Relaxed structures: Na(110) on SrO(001) (rock salt structure)

The metal film is strained to fit the substrate, and the learned potential PET-MAD placed it. DFT then relaxed the substrate's upper half and the film's two nearest planes, with the rest of the film rigid.

The interface (40 Na, 40 O and 40 Sr atoms), relaxed in r2SCAN+rVV10:
120
Lattice="-7.2695 0 0 -3.6347 -18.1736 0 0 0 29.9665" pbc="T T F"
Sr -7.27 -14.54 5.5
Sr -3.635 -14.54 5.5
Sr -7.27 -10.905 5.5
Sr -3.635 -10.905 5.5
Sr -7.27 -7.27 5.5
Sr -3.635 -7.27 5.5
Sr -7.27 -3.635 5.5
Sr -3.635 -3.635 5.5
Sr -3.635 -0.001 5.5
Sr 0 -0.001 5.5
O -9.087 -16.357 5.555
O -5.452 -16.357 5.555
O -9.087 -12.722 5.555
O -5.452 -12.722 5.555
O -5.452 -9.088 5.555
O -1.817 -9.088 5.555
O -5.452 -5.453 5.555
O -1.817 -5.453 5.555
O -5.452 -1.818 5.555
O -1.817 -1.818 5.555
Sr -9.087 -16.356 8.036
Sr -5.452 -16.356 8.036
O -7.269 -14.539 8.036
O -3.635 -14.539 8.036
Sr -9.087 -12.722 8.036
Sr -5.452 -12.722 8.036
O -7.269 -10.904 8.036
O -3.635 -10.904 8.036
Sr -5.452 -9.087 8.036
Sr -1.817 -9.087 8.036
O -7.269 -7.269 8.036
O -3.635 -7.269 8.036
Sr -5.452 -5.452 8.036
Sr -1.817 -5.452 8.036
O -7.269 -3.635 8.036
O -3.635 -3.635 8.036
Sr -5.452 -1.817 8.036
Sr -1.817 -1.817 8.036
O -3.635 0 8.036
O 0 0 8.036
O -9.094 -16.356 10.646
O -5.459 -16.356 10.644
Sr -7.279 -14.542 10.616
Sr -3.642 -14.542 10.615
O -9.092 -12.721 10.646
O -5.457 -12.721 10.642
Sr -7.272 -10.905 10.615
Sr -3.635 -10.904 10.615
O -9.083 -9.086 10.647
O -5.449 -9.086 10.642
Sr -7.264 -7.267 10.615
Sr -3.627 -7.266 10.615
O -5.445 -5.451 10.643
O -1.811 -5.451 10.646
Sr -7.265 -3.633 10.617
Sr -3.63 -3.632 10.619
O -5.452 -1.817 10.647
O -1.817 -1.817 10.647
Sr -3.639 -0.002 10.619
Sr -0.004 -0.001 10.618
O -7.289 -14.542 13.142
O -3.656 -14.537 13.141
O -7.271 -10.908 13.146
O -3.639 -10.898 13.141
O -7.248 -7.271 13.139
O -3.615 -7.264 13.144
O -7.256 -3.636 13.141
O -3.622 -3.633 13.146
O -3.644 -0.001 13.147
O -0.011 0.002 13.143
Sr -9.108 -16.359 13.172
Sr -5.47 -16.361 13.166
Sr -9.104 -12.727 13.169
Sr -5.466 -12.728 13.155
Sr -9.075 -9.082 13.167
Sr -5.442 -9.081 13.152
Sr -5.434 -5.446 13.163
Sr -1.793 -5.448 13.171
Sr -5.454 -1.816 13.173
Sr -1.812 -1.819 13.173
Na -7.258 -10.967 15.643
Na -3.695 -18.156 15.741
Na -7.348 -14.591 15.716
Na -3.759 -14.515 15.701
Na -3.682 -10.843 15.654
Na -7.135 -7.303 15.704
Na -3.559 -7.206 15.689
Na -7.196 -3.66 15.742
Na -3.583 -3.619 15.714
Na -3.672 -0.015 15.71
Na -9.423 -15.995 18.411
Na -2.544 -12.43 18.355
Na -1.469 -5.846 18.396
Na -5.731 -16.658 18.468
Na -6.097 -12.883 18.463
Na -7.9 -9.377 18.5
Na -4.385 -8.911 18.542
Na -5.145 -5.176 18.47
Na -1.746 -2.196 18.454
Na -5.448 -1.459 18.452
Na -3.933 -18.16 21.493
Na -7.931 -16.343 21.493
Na -4.66 -14.526 21.493
Na -8.658 -12.708 21.493
Na -5.386 -10.891 21.493
Na -2.115 -9.073 21.493
Na -6.113 -7.256 21.493
Na -2.842 -5.439 21.493
Na -6.84 -3.621 21.493
Na -3.569 -1.804 21.493
Na -5.932 -17.252 24.469
Na -9.93 -15.434 24.469
Na -6.659 -13.617 24.469
Na -3.387 -11.8 24.469
Na -7.386 -9.982 24.469
Na -4.114 -8.165 24.469
Na -8.112 -6.347 24.469
Na -4.841 -4.53 24.469
Na -1.57 -2.713 24.469
Na -5.568 -0.895 24.469

The strained film alone (40 Na atoms), relaxed in r2SCAN+rVV10:
40
Lattice="-7.2695 0 0 -3.6347 -18.1736 0 0 0 29.9665" pbc="T T F"
Na -7.655 -11.064 15.345
Na -4.075 -10.689 15.463
Na -2.402 -7.319 15.558
Na -3.826 -0.077 15.623
Na -8.273 -14.654 15.681
Na -4.646 -14.425 15.681
Na -6.049 -7.374 15.727
Na -3.355 -3.703 15.658
Na -3.831 -18.119 15.814
Na -6.988 -3.685 15.782
Na -2.842 -12.263 18.375
Na -6.03 -16.732 18.533
Na -6.41 -12.985 18.503
Na -7.618 -9.455 18.483
Na -8.362 -5.907 18.527
Na -1.721 -2.249 18.545
Na -5.444 -1.386 18.547
Na -9.788 -15.887 18.577
Na -4.104 -8.692 18.598
Na -4.844 -5.07 18.562
Na -3.933 -18.16 21.493
Na -7.931 -16.343 21.493
Na -4.66 -14.526 21.493
Na -8.658 -12.708 21.493
Na -5.386 -10.891 21.493
Na -2.115 -9.073 21.493
Na -6.113 -7.256 21.493
Na -2.842 -5.439 21.493
Na -6.84 -3.621 21.493
Na -3.569 -1.804 21.493
Na -5.932 -17.252 24.469
Na -9.93 -15.434 24.469
Na -6.659 -13.617 24.469
Na -3.387 -11.8 24.469
Na -7.386 -9.982 24.469
Na -4.114 -8.165 24.469
Na -8.112 -6.347 24.469
Na -4.841 -4.53 24.469
Na -1.57 -2.713 24.469
Na -5.568 -0.895 24.469

The substrate's slab alone (40 O and 40 Sr atoms), relaxed in r2SCAN+rVV10:
80
Lattice="-7.2695 0 0 -3.6347 -18.1736 0 0 0 29.9665" pbc="T T F"
Sr -7.27 -14.54 5.5
Sr -3.635 -14.54 5.5
Sr -7.27 -10.905 5.5
Sr -3.635 -10.905 5.5
Sr -7.27 -7.27 5.5
Sr -3.635 -7.27 5.5
Sr -7.27 -3.635 5.5
Sr -3.635 -3.635 5.5
Sr -3.635 -0.001 5.5
Sr 0 -0.001 5.5
O -9.087 -16.357 5.555
O -5.452 -16.357 5.555
O -9.087 -12.722 5.555
O -5.452 -12.722 5.555
O -5.452 -9.088 5.555
O -1.817 -9.088 5.555
O -5.452 -5.453 5.555
O -1.817 -5.453 5.555
O -5.452 -1.818 5.555
O -1.817 -1.818 5.555
Sr -9.087 -16.356 8.036
Sr -5.452 -16.356 8.036
O -7.269 -14.539 8.036
O -3.635 -14.539 8.036
Sr -9.087 -12.722 8.036
Sr -5.452 -12.722 8.036
O -7.269 -10.904 8.036
O -3.635 -10.904 8.036
Sr -5.452 -9.087 8.036
Sr -1.817 -9.087 8.036
O -7.269 -7.269 8.036
O -3.635 -7.269 8.036
Sr -5.452 -5.452 8.036
Sr -1.817 -5.452 8.036
O -7.269 -3.635 8.036
O -3.635 -3.635 8.036
Sr -5.452 -1.817 8.036
Sr -1.817 -1.817 8.036
O -3.635 0 8.036
O 0 0 8.036
O -9.087 -16.357 10.644
O -5.452 -16.357 10.644
Sr -7.27 -14.539 10.616
Sr -3.635 -14.539 10.616
O -9.087 -12.722 10.644
O -5.452 -12.722 10.644
Sr -7.27 -10.904 10.616
Sr -3.635 -10.904 10.616
O -5.452 -9.087 10.644
O -1.817 -9.087 10.644
Sr -7.27 -7.27 10.616
Sr -3.635 -7.27 10.616
O -5.452 -5.452 10.644
O -1.817 -5.452 10.644
Sr -7.27 -3.635 10.616
Sr -3.635 -3.635 10.616
O -5.452 -1.818 10.644
O -1.817 -1.818 10.644
Sr -3.635 0 10.616
Sr 0 0 10.616
O -7.269 -14.539 13.1
O -3.635 -14.539 13.1
O -7.269 -10.905 13.1
O -3.635 -10.905 13.1
O -7.269 -7.27 13.1
O -3.635 -7.27 13.1
O -7.269 -3.635 13.1
O -3.635 -3.635 13.1
O -3.635 0 13.1
O 0 0 13.1
Sr -9.087 -16.357 13.16
Sr -5.452 -16.357 13.16
Sr -9.087 -12.722 13.16
Sr -5.452 -12.722 13.16
Sr -5.452 -9.087 13.16
Sr -1.817 -9.087 13.16
Sr -5.452 -5.452 13.16
Sr -1.817 -5.452 13.16
Sr -5.452 -1.818 13.16
Sr -1.817 -1.818 13.16

The strained film alone (40 Na atoms), relaxed in r2SCAN+rVV10:
40
Lattice="-7.2695 0 0 -3.6347 -18.1736 0 0 0 29.9665" pbc="T T F"
Na -10.802 -17.682 15.539
Na -7.531 -15.864 15.539
Na -4.259 -14.047 15.539
Na -8.258 -12.23 15.539
Na -4.986 -10.412 15.539
Na -8.985 -8.595 15.539
Na -5.713 -6.778 15.539
Na -2.442 -4.96 15.539
Na -6.44 -3.143 15.539
Na -3.169 -1.326 15.539
Na -5.536 -16.768 18.385
Na -9.534 -14.951 18.385
Na -6.263 -13.133 18.385
Na -2.992 -11.316 18.385
Na -6.99 -9.499 18.385
Na -3.719 -7.681 18.385
Na -7.717 -5.864 18.385
Na -4.445 -4.047 18.385
Na -1.174 -2.229 18.385
Na -5.172 -0.412 18.385
Na -10.803 -17.677 21.336
Na -7.532 -15.86 21.336
Na -4.26 -14.043 21.336
Na -8.258 -12.225 21.336
Na -4.987 -10.408 21.336
Na -8.986 -8.591 21.336
Na -5.714 -6.773 21.336
Na -2.443 -4.956 21.336
Na -6.441 -3.138 21.336
Na -3.17 -1.321 21.336
Na -5.533 -16.769 24.313
Na -9.531 -14.951 24.313
Na -6.259 -13.134 24.313
Na -2.988 -11.316 24.313
Na -6.986 -9.499 24.313
Na -3.715 -7.682 24.313
Na -7.713 -5.864 24.313
Na -4.442 -4.047 24.313
Na -1.171 -2.23 24.313
Na -5.169 -0.412 24.313
